Relaxed structures from a DFT study of interstitial H in amorphous InGaZnO4 of low density (5.24 g/cm³)

They can include metastable forms and reference structures, such as a clean host or a free molecule. Learned potentials proposed many of the starting structures, and made any amorphous part.

A periodic cell (Ga24HIn24O96Zn24, charge +1), relaxed in r2SCAN:
169
Lattice="13.4954 0 0 0 13.4954 0 0 0 13.4954" pbc="T T T"
O 9.815 9.618 0.031
O 9.788 1.577 0.147
Zn 11.767 1.711 0.078
O 4.708 11.055 0.214
O 4.525 0.936 0.34
In 8.925 13.201 0.263
Ga 5.873 7.672 0.428
O 1.979 12.574 0.414
O 12.735 10.308 0.507
O 13.008 0.22 0.633
Ga 0.725 5.934 0.711
O 2.519 6.297 0.671
O 1.979 9.603 0.736
Zn 8.523 2.804 0.829
O 5.945 5.879 0.847
O 0.634 4.103 0.973
O 10.627 12.286 1.001
Ga 11.029 10.524 1.054
In 5.809 12.532 1.123
Zn 2.124 2.845 1.212
Zn 8.967 8.266 1.155
Zn 3.046 11.102 1.265
Zn 0.332 9.116 1.547
O 4.585 8.055 1.64
O 3.748 3.65 1.655
O 7.827 12.373 1.803
Zn 1.082 0.012 1.899
In 4.105 5.655 1.887
O 13.422 7.116 1.857
O 11.855 2.081 2.096
O 10.301 7.515 2.276
In 11.663 13.467 2.346
Zn 13.108 3.486 2.435
In 4.493 1.906 2.495
Zn 11.69 6.34 2.632
O 2.119 1.453 2.674
O 8.799 3.157 2.664
O 8.474 9.322 2.82
O 5.11 0.001 2.861
O 11.207 10.233 2.924
O 6.072 10.803 2.929
O 11.483 4.485 2.98
O 6.025 3.18 3.125
Zn 4.816 9.296 3.076
Ga 7.902 11.046 3.076
O 13.308 12.519 3.181
Ga 10.475 2.676 3.255
O 3.403 10.824 3.284
O 10.138 0.757 3.495
Ga 10.109 8.844 3.534
O 0.413 9.541 3.509
Ga 12.739 10.893 3.835
O 4.266 5.766 3.886
Zn 0.572 7.491 3.879
Ga 7.57 2.773 3.989
O 0.361 3.532 4.252
O 2.318 7.882 4.336
In 4.924 12.006 4.256
Zn 2.183 9.826 4.434
O 8.97 11.729 4.431
O 12.534 6.555 4.524
In 1.847 2.235 4.612
Ga 8.923 0.067 4.676
O 3.902 2.556 4.751
In 5.202 4.235 4.832
O 5.068 8.629 4.937
O 7.578 1.226 4.956
In 12.116 4.415 5.028
O 10.508 3.066 5.078
O 10.351 8.414 5.273
O 7.203 3.945 5.446
In 3.788 7.042 5.477
O 12.258 11.101 5.59
O 6.397 11.177 5.659
Zn 10.421 11.62 5.854
O 4.385 12.975 6.047
Ga 6.254 9.394 6.05
O 2.105 1.055 6.306
Zn 4.256 1.407 6.265
O 2.147 10.648 6.273
O 9.843 13.47 6.344
In 11.922 7.312 6.377
O 4.739 5.446 6.539
Zn 10.469 1.846 6.596
O 7.61 8.379 6.788
Ga 9.363 8.83 6.766
Zn 2.549 12.577 6.816
O 12.023 5.261 6.931
O 0.021 8.493 6.914
O 12.259 2.269 7.13
In 0.126 10.665 7.145
In 7.316 3.045 7.262
O 3.006 7.756 7.32
O 9.678 10.543 7.306
In 5.742 11.969 7.472
O 5.448 2.082 7.617
In 0.57 1.341 7.715
O 1.014 3.489 7.8
O 10.522 7.854 7.841
O 5.543 9.712 7.816
Ga 12.719 3.9 7.926
In 3.44 9.756 7.851
O 0.855 12.651 7.875
Zn 8.79 0.006 8.031
O 8.937 2.058 8.029
Ga 1.311 7.807 8.021
Ga 5.112 5.37 8.318
O 3.778 11.839 8.395
Zn 6.816 8.115 8.591
O 6.981 13.091 8.61
O 6.82 4.614 8.676
O 12.426 10.935 8.82
Ga 10.619 10.858 8.868
Zn 1.861 4.655 9.015
O 0.821 6.372 9.028
O 1.642 9.438 8.964
O 3.784 4.525 9.245
O 5.432 6.97 9.227
O 10.022 12.547 9.217
In 5.637 1.188 9.458
O 8.387 7.25 9.594
Ga 10.161 7.827 9.638
O 13.392 1.093 9.663
O 12.208 3.866 9.685
In 0.153 12.475 9.917
Ga 7.817 5.511 10.008
Zn 8.892 2.439 10.071
O 10.015 9.607 10.159
Ga 3.647 12.11 10.237
O 9.192 4.356 10.327
Zn 10.906 5.046 10.372
Ga 12.196 2.174 10.494
O 11.473 6.858 10.519
O 10.491 1.493 10.638
O 7.222 1.681 10.681
O 5.164 13.03 10.723
Ga 1.849 9.7 10.816
O 3.612 10.344 10.839
O 2.266 13.173 10.761
In 0.11 6.773 10.919
Ga 10.507 13.164 10.874
Ga 3.608 3.81 10.976
O 1.786 4.155 10.974
O 4.359 2.128 11.064
Zn 5.16 6.662 11.07
Zn 7.031 12.491 11.154
O 6.926 10.524 11.314
O 0.683 10.968 11.302
O 12.169 12.726 11.461
O 1.638 8.056 11.612
O 7.059 5.938 11.662
In 8.867 10.185 11.816
O 9.128 12.311 11.804
O 4.587 4.98 12
Zn 5.186 10.161 12.067
O 12.544 2.789 12.195
In 5.969 1.643 12.434
Ga 0.665 3.656 12.392
O 4.857 8.106 12.381
In 2.877 0.558 12.546
O 0 5.571 12.534
H 7.665 7.25 12.652
O 1.808 2.253 12.937
Ga 6.216 4.804 12.881
In 0.004 11.972 13.023
O 6.949 13.385 12.986
O 6.963 3.231 13.343
O 7.596 7.998 13.313
In 2.97 8.125 13.353

A periodic cell (Ga24HIn24O96Zn24, charge +1), relaxed in HSE06:
169
Lattice="13.4954 0 0 0 13.4954 0 0 0 13.4954" pbc="T T T"
O 9.827 9.603 0.026
Zn 11.767 1.729 0.075
O 9.785 1.576 0.164
O 4.712 11.092 0.217
O 4.526 0.936 0.31
In 8.931 13.209 0.281
Ga 5.865 7.643 0.438
O 1.948 12.558 0.434
O 12.725 10.317 0.496
O 12.982 0.207 0.626
Ga 0.735 5.917 0.705
O 2.526 6.29 0.695
O 1.997 9.579 0.743
Zn 8.522 2.824 0.822
O 5.916 5.851 0.842
O 0.639 4.094 0.968
O 10.603 12.27 1.041
Ga 11.025 10.517 1.061
In 5.812 12.554 1.124
Zn 2.128 2.83 1.214
Zn 8.965 8.263 1.158
Zn 3.049 11.089 1.262
Zn 0.331 9.125 1.53
O 4.597 8.046 1.649
O 3.745 3.634 1.674
O 13.423 7.108 1.836
O 7.818 12.385 1.801
Zn 1.055 0.002 1.914
In 4.103 5.632 1.9
O 11.859 2.086 2.093
O 10.267 7.488 2.297
In 11.651 13.479 2.339
Zn 13.121 3.481 2.443
In 4.5 1.916 2.516
Zn 11.689 6.346 2.619
O 2.093 1.451 2.689
O 8.805 3.174 2.662
O 5.081 0.006 2.846
O 8.479 9.338 2.815
O 11.211 10.193 2.92
O 6.074 10.818 2.929
O 11.502 4.489 2.971
O 6.019 3.19 3.138
Zn 4.839 9.295 3.081
Ga 7.9 11.057 3.071
Ga 10.482 2.691 3.249
O 13.27 12.516 3.179
O 3.412 10.816 3.297
O 10.149 0.774 3.491
Ga 10.093 8.826 3.539
O 0.413 9.55 3.494
Ga 12.726 10.885 3.828
O 4.235 5.746 3.893
Zn 0.568 7.497 3.852
Ga 7.574 2.793 3.985
In 4.914 12.012 4.24
O 0.373 3.534 4.263
O 2.3 7.877 4.366
Zn 2.178 9.821 4.434
O 8.963 11.746 4.421
O 12.531 6.568 4.526
In 1.852 2.238 4.616
Ga 8.93 0.081 4.658
O 3.9 2.564 4.759
In 5.197 4.24 4.84
O 7.583 1.232 4.911
O 5.088 8.59 4.929
In 12.133 4.434 5.009
O 10.541 3.082 5.066
O 10.34 8.398 5.276
O 7.193 3.946 5.45
In 3.781 7.041 5.475
O 12.253 11.098 5.581
O 6.357 11.164 5.643
Zn 10.411 11.626 5.849
O 4.362 12.977 6.025
Ga 6.236 9.387 6.05
O 2.087 1.069 6.308
Zn 4.261 1.412 6.276
O 2.115 10.648 6.281
O 9.847 13.482 6.325
In 11.923 7.309 6.379
O 4.748 5.464 6.533
Zn 10.475 1.859 6.581
O 7.607 8.406 6.801
Ga 9.367 8.817 6.771
Zn 2.53 12.581 6.811
O 12.047 5.258 6.911
O 13.488 8.498 6.962
O 12.261 2.252 7.146
In 0.103 10.674 7.138
In 7.311 3.075 7.271
O 2.986 7.77 7.307
O 9.706 10.525 7.3
In 5.707 11.964 7.44
O 5.455 2.11 7.62
In 0.569 1.346 7.723
O 1.001 3.487 7.819
O 10.516 7.829 7.84
O 5.507 9.721 7.794
In 3.417 9.762 7.839
Ga 12.709 3.891 7.917
O 0.84 12.658 7.876
Zn 8.786 0.019 8.005
O 8.928 2.081 8.013
Ga 1.307 7.816 8.04
Ga 5.113 5.386 8.312
O 3.767 11.836 8.389
O 6.955 13.126 8.484
Zn 6.824 8.106 8.589
O 6.827 4.639 8.674
O 12.42 10.956 8.812
Ga 10.616 10.864 8.867
Zn 1.846 4.659 9.035
O 1.663 9.432 8.989
O 0.831 6.395 9.07
O 3.78 4.551 9.227
O 5.436 6.978 9.228
O 9.982 12.534 9.228
In 5.692 1.174 9.433
O 8.4 7.249 9.601
Ga 10.17 7.826 9.639
O 13.402 1.085 9.666
O 12.184 3.853 9.669
In 0.152 12.476 9.91
Ga 7.826 5.516 10.016
Zn 8.909 2.446 10.066
O 10.025 9.606 10.158
Ga 3.673 12.118 10.233
O 9.196 4.365 10.343
Zn 10.919 5.043 10.399
Ga 12.205 2.17 10.486
O 11.476 6.867 10.537
O 10.506 1.486 10.634
O 7.255 1.644 10.675
O 5.214 13.012 10.672
Ga 1.864 9.72 10.832
O 2.307 13.176 10.786
Ga 3.642 3.797 10.935
In 0.103 6.814 10.94
O 3.62 10.364 10.861
Ga 10.5 13.163 10.869
O 4.431 2.143 11.01
O 1.817 4.097 10.971
Zn 5.163 6.665 11.071
Zn 7.028 12.471 11.232
O 0.698 10.997 11.3
O 6.955 10.51 11.374
O 12.161 12.708 11.441
O 1.621 8.086 11.64
O 7.058 5.936 11.665
In 8.903 10.195 11.817
O 9.147 12.31 11.835
O 4.594 4.971 11.977
Zn 5.189 10.154 12.089
O 12.559 2.791 12.182
In 5.971 1.643 12.408
Ga 0.691 3.634 12.383
O 4.848 8.098 12.399
O 0.047 5.566 12.515
In 2.856 0.52 12.588
H 7.66 7.221 12.671
Ga 6.208 4.797 12.87
O 1.802 2.219 12.951
In 13.478 11.976 13.013
O 6.958 13.412 13.01
O 6.96 3.227 13.321
O 7.586 7.954 13.341
In 2.97 8.102 13.366

A periodic cell (Ga24HIn24O96Zn24, charge +1), relaxed in r2SCAN:
169
Lattice="13.4954 0 0 0 13.4954 0 0 0 13.4954" pbc="T T T"
Zn 11.724 1.721 0.099
O 9.93 9.55 0.06
O 9.745 1.564 0.163
O 4.636 11.111 0.15
Ga 5.997 7.72 0.321
In 8.91 13.176 0.282
O 4.39 0.868 0.397
O 1.871 12.497 0.523
O 12.753 10.325 0.621
O 12.976 0.239 0.653
Ga 0.713 5.933 0.732
O 2.503 6.275 0.72
O 1.996 9.525 0.729
Zn 8.428 2.775 0.793
O 6.051 5.912 0.775
O 0.607 4.097 0.969
O 10.619 12.272 1.03
Ga 11.025 10.503 1.116
Zn 2.147 2.914 1.218
Zn 8.88 8.308 1.211
In 5.776 12.483 1.164
Zn 3.017 11.035 1.275
O 4.635 8.019 1.553
Zn 0.363 9.092 1.58
O 3.779 3.672 1.683
In 4.199 5.696 1.834
O 7.798 12.341 1.791
O 13.389 7.105 1.877
Zn 1.011 0.008 1.978
O 11.832 2.09 2.107
O 10.216 7.519 2.326
Zn 13.093 3.492 2.44
In 11.608 13.481 2.376
In 4.438 1.888 2.54
O 8.771 3.201 2.611
Zn 11.634 6.368 2.618
O 2.072 1.477 2.677
O 6.026 10.807 2.893
O 5.112 13.489 2.899
O 11.467 4.505 2.958
Zn 4.825 9.239 3.021
O 8.431 9.339 2.955
O 11.17 10.237 2.99
O 6.004 3.133 3.127
Ga 7.86 11.057 3.119
Ga 10.444 2.727 3.221
O 13.243 12.547 3.245
O 3.373 10.767 3.28
O 10.055 0.806 3.468
O 0.4 9.547 3.539
Ga 10.074 8.838 3.592
O 4.326 5.829 3.845
Zn 0.53 7.483 3.898
Ga 12.714 10.889 3.87
Ga 7.579 2.857 3.971
O 0.336 3.561 4.258
In 4.858 11.958 4.252
O 2.273 7.856 4.373
O 12.478 6.574 4.543
Zn 2.167 9.799 4.478
O 8.911 11.796 4.459
In 1.792 2.241 4.628
Ga 8.908 0.124 4.715
O 3.852 2.563 4.733
In 5.162 4.248 4.793
O 5.042 8.646 4.919
In 12.088 4.455 5.016
O 7.657 1.389 5.091
O 10.493 3.094 5.052
O 10.342 8.418 5.329
O 7.185 4.052 5.388
In 3.778 7.048 5.477
O 12.228 11.086 5.627
O 6.375 11.179 5.632
Zn 10.382 11.589 5.868
Ga 6.231 9.396 6.039
O 4.35 12.963 6.03
Zn 4.209 1.394 6.233
O 2.074 1.037 6.307
O 2.129 10.651 6.305
O 9.883 13.464 6.34
In 11.902 7.314 6.422
Zn 10.504 1.842 6.535
O 4.641 5.402 6.516
O 7.577 8.381 6.788
Ga 9.333 8.824 6.808
Zn 2.524 12.566 6.833
O 12.02 5.247 6.949
O 0.011 8.489 6.938
O 12.278 2.236 7.106
In 7.322 2.959 7.101
In 0.085 10.649 7.185
O 3.012 7.803 7.33
O 9.619 10.547 7.345
In 5.739 11.989 7.447
O 5.413 2.113 7.548
In 0.566 1.311 7.748
O 1.01 3.46 7.822
O 5.528 9.755 7.808
O 8.973 2.054 7.935
Ga 12.712 3.865 7.918
O 10.515 7.881 7.889
In 3.43 9.797 7.904
O 0.832 12.622 7.915
Ga 1.321 7.821 8.035
Zn 8.816 13.487 8.003
Ga 5.117 5.329 8.271
O 3.799 11.91 8.428
O 6.959 13.223 8.503
O 6.824 4.542 8.56
Zn 6.789 8.134 8.598
Ga 10.525 10.819 8.945
O 12.344 10.919 8.85
Zn 1.856 4.667 9
O 0.823 6.383 9.037
O 1.612 9.466 8.986
O 5.426 6.94 9.162
O 3.776 4.573 9.267
O 9.944 12.526 9.262
In 5.613 1.218 9.384
O 8.363 7.243 9.561
O 13.376 1.044 9.692
O 12.149 3.784 9.664
Ga 10.128 7.84 9.685
Zn 9.139 2.505 9.841
Ga 7.815 5.489 9.87
In 0.066 12.43 9.933
O 9.246 4.393 10.186
O 9.904 9.59 10.248
Zn 10.957 5.087 10.334
Ga 3.692 12.17 10.278
O 7.237 2.07 10.527
Ga 12.185 2.12 10.529
O 11.487 6.886 10.526
H 6.976 2.998 10.624
O 10.475 1.43 10.677
O 5.245 13.113 10.727
Ga 1.843 9.735 10.841
O 3.603 10.383 10.811
O 2.301 13.2 10.821
O 1.742 4.119 10.945
In 0.12 6.807 10.933
Ga 10.407 13.086 10.942
O 4.484 2.241 10.968
Ga 3.573 3.852 10.992
Zn 5.142 6.605 11.015
O 6.838 10.452 11.237
O 0.672 11 11.345
Zn 6.99 12.357 11.299
O 6.914 5.689 11.447
O 12.094 12.694 11.494
O 1.647 8.078 11.61
O 9.032 12.208 11.867
In 8.667 9.934 11.999
O 4.444 5.01 12.112
Zn 5.14 10.088 12.07
O 12.536 2.771 12.211
O 4.847 8.066 12.31
Ga 0.65 3.66 12.396
In 5.766 1.576 12.491
O 0.014 5.58 12.535
In 2.691 0.452 12.698
Ga 6.157 4.777 12.842
O 1.846 2.29 12.94
O 6.908 13.441 13
In 13.4 11.962 13.065
O 6.856 3.158 13.291
In 3.009 8.057 13.345
O 7.547 8.482 13.394

A periodic cell (Ga24HIn24O96Zn24, charge +1), relaxed in HSE06:
169
Lattice="13.4954 0 0 0 13.4954 0 0 0 13.4954" pbc="T T T"
Zn 11.722 1.732 0.09
O 9.929 9.546 0.054
O 9.739 1.557 0.165
O 4.649 11.129 0.178
Ga 5.998 7.709 0.326
In 8.909 13.178 0.286
O 4.384 0.88 0.394
O 1.852 12.495 0.529
O 12.95 0.225 0.644
O 12.742 10.334 0.589
Ga 0.731 5.925 0.723
O 2.519 6.278 0.732
O 2.014 9.515 0.748
Zn 8.439 2.793 0.785
O 6.034 5.9 0.769
O 0.615 4.099 0.972
Ga 11.022 10.502 1.11
O 10.591 12.262 1.064
Zn 2.152 2.908 1.226
Zn 8.884 8.294 1.204
In 5.782 12.497 1.176
Zn 3.018 11.04 1.28
O 4.652 8.015 1.563
Zn 0.356 9.108 1.557
O 3.781 3.666 1.697
In 4.205 5.684 1.842
O 7.793 12.351 1.786
O 13.396 7.102 1.853
Zn 0.992 0.007 1.981
O 11.83 2.093 2.098
O 10.194 7.489 2.337
Zn 13.099 3.485 2.444
In 11.599 13.49 2.364
In 4.436 1.895 2.56
O 8.773 3.201 2.614
Zn 11.64 6.369 2.6
O 2.059 1.475 2.696
O 8.443 9.351 2.938
O 6.037 10.823 2.907
O 5.089 13.494 2.892
O 11.479 4.507 2.951
Zn 4.848 9.245 3.027
O 11.182 10.197 2.973
O 5.996 3.134 3.142
Ga 7.868 11.063 3.108
Ga 10.45 2.734 3.219
O 13.212 12.544 3.236
O 3.389 10.771 3.298
O 10.076 0.815 3.475
O 0.402 9.558 3.521
Ga 10.067 8.819 3.586
O 4.305 5.813 3.846
Zn 0.53 7.492 3.868
Ga 12.703 10.883 3.857
Ga 7.577 2.859 3.97
O 0.34 3.552 4.266
In 4.862 11.971 4.25
O 2.259 7.854 4.398
O 8.909 11.803 4.449
O 12.482 6.583 4.542
Zn 2.165 9.797 4.471
In 1.798 2.242 4.636
Ga 8.915 0.128 4.699
O 3.848 2.572 4.748
In 5.159 4.253 4.796
O 5.058 8.617 4.917
O 10.522 3.107 5.043
In 12.103 4.469 4.997
O 7.66 1.38 5.056
O 10.333 8.4 5.324
O 7.173 4.041 5.394
In 3.773 7.047 5.472
O 12.223 11.079 5.612
O 6.345 11.177 5.636
Zn 10.374 11.593 5.868
Ga 6.215 9.397 6.043
O 4.33 12.965 6.025
Zn 4.21 1.399 6.25
O 2.057 1.05 6.314
O 2.097 10.65 6.311
O 9.879 13.468 6.328
In 11.904 7.309 6.417
Zn 10.504 1.848 6.519
O 4.652 5.42 6.508
O 7.573 8.403 6.795
Ga 9.336 8.806 6.804
Zn 2.504 12.568 6.834
O 12.044 5.244 6.927
O 13.48 8.489 6.986
O 12.274 2.22 7.123
In 7.312 2.99 7.12
In 0.062 10.652 7.172
O 2.991 7.809 7.315
O 9.639 10.524 7.338
In 5.705 11.985 7.438
O 5.426 2.115 7.561
In 0.558 1.314 7.755
O 0.993 3.455 7.842
O 5.493 9.76 7.792
O 8.96 2.068 7.915
Ga 12.699 3.855 7.909
O 10.509 7.853 7.881
In 3.406 9.798 7.882
O 0.803 12.623 7.908
Zn 8.805 13.491 7.984
Ga 1.318 7.824 8.054
Ga 5.112 5.343 8.267
O 3.783 11.898 8.428
O 6.942 13.22 8.444
O 6.826 4.568 8.557
Zn 6.794 8.116 8.589
O 12.329 10.924 8.836
Ga 10.511 10.817 8.946
Zn 1.839 4.66 9.027
O 1.635 9.456 9.008
O 0.839 6.402 9.085
O 3.773 4.572 9.245
O 5.421 6.945 9.162
O 9.914 12.515 9.265
In 5.656 1.21 9.382
O 12.127 3.774 9.649
O 8.373 7.236 9.556
O 13.377 1.032 9.692
Ga 10.133 7.836 9.679
Zn 9.161 2.515 9.823
Ga 7.822 5.49 9.878
In 0.031 12.424 9.912
O 9.25 4.4 10.198
O 9.902 9.582 10.246
Ga 3.705 12.18 10.277
Zn 10.968 5.081 10.364
O 7.279 2.044 10.506
Ga 12.193 2.118 10.521
O 11.489 6.892 10.54
O 10.487 1.424 10.663
H 7.011 2.957 10.656
O 5.274 13.104 10.694
O 3.602 10.411 10.848
O 2.348 13.227 10.841
Ga 1.852 9.758 10.853
Ga 10.395 13.087 10.934
O 4.554 2.258 10.954
Ga 3.61 3.844 10.961
O 1.778 4.056 10.951
Zn 5.152 6.621 11.02
In 0.111 6.85 10.956
O 6.851 10.453 11.281
O 0.688 11.042 11.33
Zn 6.994 12.357 11.328
O 6.926 5.709 11.452
O 12.077 12.673 11.477
O 1.619 8.117 11.646
O 9.036 12.215 11.882
In 8.675 9.925 12.003
O 4.462 5.005 12.084
Zn 5.138 10.096 12.093
O 12.544 2.778 12.197
O 4.837 8.069 12.328
Ga 0.671 3.639 12.394
In 5.76 1.579 12.507
O 0.062 5.576 12.517
In 2.687 0.438 12.72
Ga 6.163 4.781 12.828
O 1.815 2.25 12.974
In 13.39 11.971 13.048
O 6.902 13.456 13.016
O 6.867 3.164 13.263
In 3.013 8.054 13.364
O 7.55 8.452 13.388

A periodic cell (Ga24HIn24O96Zn24, charge +1), relaxed in r2SCAN:
169
Lattice="13.4954 0 0 0 13.4954 0 0 0 13.4954" pbc="T T T"
O 9.966 9.551 0.048
Zn 11.754 1.707 0.086
O 9.777 1.553 0.172
O 4.69 11.081 0.156
O 4.51 0.957 0.338
Ga 6.01 7.744 0.317
In 8.92 13.166 0.301
O 1.97 12.582 0.418
O 12.996 0.234 0.639
O 12.796 10.367 0.591
Ga 0.719 5.95 0.706
O 2.511 6.301 0.679
O 2.002 9.576 0.695
O 6.051 5.941 0.787
Zn 8.503 2.764 0.861
O 0.627 4.112 0.946
Ga 11.069 10.522 1.087
O 10.62 12.278 1.065
Zn 2.181 2.932 1.179
Zn 8.901 8.338 1.211
Zn 3.038 11.088 1.226
In 5.806 12.494 1.153
O 4.63 8.038 1.537
Zn 0.378 9.111 1.554
O 3.791 3.71 1.688
In 4.191 5.735 1.831
Zn 1.073 0.038 1.893
O 13.401 7.119 1.859
O 7.815 12.444 1.886
O 11.867 2.09 2.105
O 10.228 7.521 2.324
Zn 13.127 3.497 2.427
In 11.662 13.48 2.375
In 4.475 1.892 2.462
O 2.11 1.495 2.632
Zn 11.642 6.365 2.622
O 8.827 3.203 2.662
O 8.476 9.38 2.947
O 6.058 10.809 2.895
O 5.061 13.474 2.863
O 11.502 4.499 2.966
Zn 4.841 9.257 3.004
O 11.227 10.239 2.963
O 6.046 3.101 3.106
Ga 7.888 11.09 3.139
O 3.388 10.763 3.246
O 13.317 12.546 3.209
Ga 10.5 2.715 3.259
O 10.128 0.801 3.51
O 0.43 9.538 3.517
Ga 10.117 8.86 3.574
O 4.367 5.829 3.842
Ga 12.764 10.901 3.846
Zn 0.547 7.483 3.872
Ga 7.608 2.85 3.984
O 0.382 3.567 4.241
In 4.859 11.959 4.232
O 2.287 7.835 4.381
Zn 2.196 9.784 4.442
O 12.503 6.567 4.528
O 8.938 11.795 4.504
In 1.829 2.224 4.585
Ga 8.967 0.122 4.742
O 3.884 2.544 4.716
In 5.179 4.22 4.764
O 5.044 8.629 4.905
In 12.136 4.444 5.021
O 7.708 1.388 5.127
O 10.518 3.106 5.085
O 10.385 8.439 5.313
O 7.181 4.016 5.406
In 3.796 7.022 5.476
O 12.273 11.095 5.605
O 6.36 11.154 5.626
Zn 10.434 11.595 5.881
Ga 6.253 9.37 6.01
O 4.356 12.96 6.011
Zn 4.209 1.392 6.24
O 2.089 1.044 6.287
O 2.146 10.63 6.272
In 11.929 7.317 6.398
O 9.934 13.474 6.371
O 4.645 5.358 6.511
Zn 10.533 1.857 6.582
O 7.616 8.373 6.747
Ga 9.367 8.833 6.788
Zn 2.536 12.556 6.803
O 12.065 5.26 6.946
O 0.046 8.477 6.918
O 12.337 2.261 7.039
In 7.344 2.818 7.059
In 0.112 10.64 7.172
O 9.652 10.549 7.345
O 3.05 7.746 7.359
In 5.742 11.979 7.43
O 5.4 2.093 7.571
In 0.59 1.314 7.732
O 5.551 9.666 7.805
O 1.024 3.46 7.895
Ga 12.731 3.867 7.913
O 10.553 7.89 7.873
In 3.438 9.768 7.851
O 0.856 12.622 7.891
O 9.002 2.051 8.014
Ga 1.337 7.799 8.027
Zn 8.853 13.46 8.026
Ga 5.147 5.168 8.239
O 3.801 11.84 8.377
O 6.982 13.209 8.427
O 6.865 4.406 8.536
Zn 6.796 8.171 8.56
O 12.376 10.915 8.836
Ga 10.56 10.806 8.948
Zn 1.883 4.677 9.045
O 0.823 6.376 9.046
O 1.631 9.447 8.96
O 5.726 6.697 9.231
O 3.804 4.534 9.3
O 9.98 12.507 9.284
In 5.655 1.205 9.421
O 8.395 7.216 9.49
O 12.005 3.733 9.598
O 13.341 1.052 9.654
Ga 10.14 7.83 9.661
Ga 7.562 5.593 9.794
In 0.1 12.442 9.916
Zn 8.879 2.308 9.983
O 9.93 9.571 10.241
Ga 3.679 12.123 10.227
Zn 10.966 5.051 10.38
Ga 12.132 2.093 10.51
O 9.126 4.372 10.466
O 11.46 6.847 10.532
O 10.43 1.42 10.712
O 7.206 1.718 10.674
O 5.229 13.021 10.658
Ga 1.854 9.719 10.815
O 3.613 10.349 10.801
O 2.29 13.171 10.76
In 0.121 6.814 10.937
Ga 3.587 3.781 11.023
O 1.768 4.157 10.989
Ga 10.437 13.072 10.966
O 4.354 2.104 11.055
Zn 5.153 6.568 11.072
O 6.879 10.472 11.199
Zn 7.028 12.406 11.248
O 0.671 10.971 11.307
H 8.795 4.428 11.378
O 7.035 5.727 11.545
O 12.145 12.728 11.49
O 1.657 8.068 11.6
O 9.081 12.186 11.891
In 8.694 9.959 11.995
Zn 5.184 10.122 12.04
O 4.524 4.946 12.089
O 12.507 2.798 12.174
O 4.864 8.065 12.29
In 5.965 1.62 12.425
Ga 0.639 3.656 12.398
O 13.465 5.586 12.529
In 2.863 0.558 12.552
O 1.808 2.268 12.935
Ga 6.211 4.777 12.886
In 0.005 11.987 13.03
O 6.934 13.368 13.016
O 6.976 3.202 13.338
In 3.027 8.102 13.337
O 7.553 8.527 13.408
